Relaxed structures: Al0.6875Ga0.3125As0.75P0.25/In0.125Ga0.875As on In0.625Ga0.375P(001)

Each layer is strained to the substrate's lattice, and an alloy is one quasirandom cell.

Bulk Al0.6875Ga0.3125As0.75P0.25, strained in its (001) plane (11 Al, 12 As, 5 Ga and 4 P atoms), relaxed in r2SCAN+rVV10:
32
Lattice="8.0836 0 0 0 8.0836 0 0 0 11.008" pbc="T T T"
Al 4.098 4.046 0.709
Ga 8.03 4.085 0.675
Al 8.035 8.038 0.689
Al 4.092 8.079 0.721
As 2.016 4.049 2.049
As 2.014 8.077 2.044
P 6.071 4.049 2.055
P 6.07 8.078 2.056
Al 2.012 2.014 3.438
Al 6.07 2.024 3.36
Al 2.019 6.07 3.448
Al 6.064 6.061 3.37
As 4.064 2.011 4.801
As 8.059 2.01 4.803
As 4.063 6.073 4.803
As 8.06 6.073 4.805
Al 8.033 0.001 6.221
Ga 4.049 4.047 6.192
Al 8.078 4.039 6.175
Al 4.093 8.078 6.233
As 6.072 4.048 7.576
As 2.012 4.052 7.582
As 2.013 8.073 7.577
P 6.071 8.076 7.579
Ga 6.065 1.98 8.912
Ga 6.103 6.102 8.947
Ga 2.021 2.02 8.964
Al 1.977 6.066 9.005
As 4.065 2.014 10.337
As 8.063 2.014 10.336
As 4.062 6.069 10.332
P 8.06 6.07 10.333

A superlattice of the two layers (18 Al, 42 As, 26 Ga, 4 In and 6 P atoms), relaxed in r2SCAN:
96
Lattice="8.0836 0 0 0 8.0836 0 0 0 33.6053" pbc="T T T"
Ga 8.063 4.061 0.71
Al 4.074 8.061 0.706
Al 8.054 8.064 0.704
Al 4.072 4.059 0.754
P 6.063 8.08 2.038
P 6.074 4.043 2.057
As 2.018 4.061 2.11
As 2.022 8.06 2.068
Al 6.063 2.019 3.36
Al 6.067 6.063 3.362
Al 2.02 2.005 3.452
Al 2.016 6.076 3.488
As 4.069 2.008 4.812
As 8.056 2.007 4.798
As 4.075 6.077 4.81
As 8.049 6.076 4.816
Al 8.03 0.004 6.218
Ga 4.054 4.049 6.195
Al 8.075 4.036 6.173
Al 4.098 8.078 6.237
As 6.076 4.048 7.577
As 2.01 4.054 7.578
As 2.01 8.073 7.568
P 6.076 8.077 7.573
Ga 6.069 1.975 8.903
Ga 6.109 6.109 8.939
Ga 2.018 2.017 8.955
Al 1.975 6.071 8.997
As 4.068 2.003 10.315
As 8.061 2.01 10.33
As 4.065 6.083 10.314
P 8.06 6.077 10.33
Al 4.094 0 11.727
Al 4.106 4.045 11.663
Ga 8.023 4.084 11.668
Al 8.032 8.042 11.7
As 2.039 4.041 12.99
P 6.049 4.048 13.033
As 2.015 0.004 13.051
P 6.069 8.08 13.075
Al 2.027 2.046 14.419
Al 6.055 2.042 14.361
Al 2.037 6.041 14.391
Al 6.042 6.045 14.365
As 8.069 2.12 15.749
As 0.002 5.968 15.709
As 4.054 2.025 15.819
As 4.034 6.06 15.798
Ga 0.01 4.064 17.223
Ga 4.034 4.057 17.226
In 0.017 8.068 17.221
Ga 4.03 8.069 17.223
As 6.065 4.135 18.594
As 2.114 0.004 18.745
As 2.022 4.043 18.665
As 5.971 7.988 18.671
Ga 2.039 2.039 20.117
In 6.05 2.039 20.113
Ga 2.038 6.048 20.109
Ga 6.045 6.044 20.114
As 4.04 6.048 21.536
As 0.001 6.062 21.508
As 0.092 2.02 21.591
As 3.953 2.029 21.616
Ga 0.015 4.057 22.95
Ga 4.025 4.056 22.955
Ga 0.015 8.066 22.952
Ga 4.025 8.065 22.959
As 6.049 4.042 24.329
As 2.032 4.055 24.351
As 2.019 8.07 24.373
As 6.062 8.083 24.351
Ga 2.033 2.035 25.747
Ga 6.046 2.035 25.749
Ga 2.032 6.049 25.746
Ga 6.044 6.049 25.747
As 0.001 2.108 27.113
As 0.011 5.978 27.091
As 4.036 2.018 27.19
As 4.021 6.064 27.169
Ga 0.022 4.058 28.582
Ga 4.021 4.055 28.585
In 0.024 8.072 28.603
Ga 4.015 8.068 28.598
As 6.063 4.129 29.934
As 2.023 4.041 30.042
As 5.965 7.99 30.033
As 2.114 0.004 30.14
Ga 2.041 2.046 31.507
In 6.043 2.047 31.47
Ga 2.042 6.04 31.497
Ga 6.041 6.032 31.459
As 4.059 6.034 32.912
As 8.068 6.06 32.869
As 0.077 2.022 32.96
As 3.964 2.042 33.007
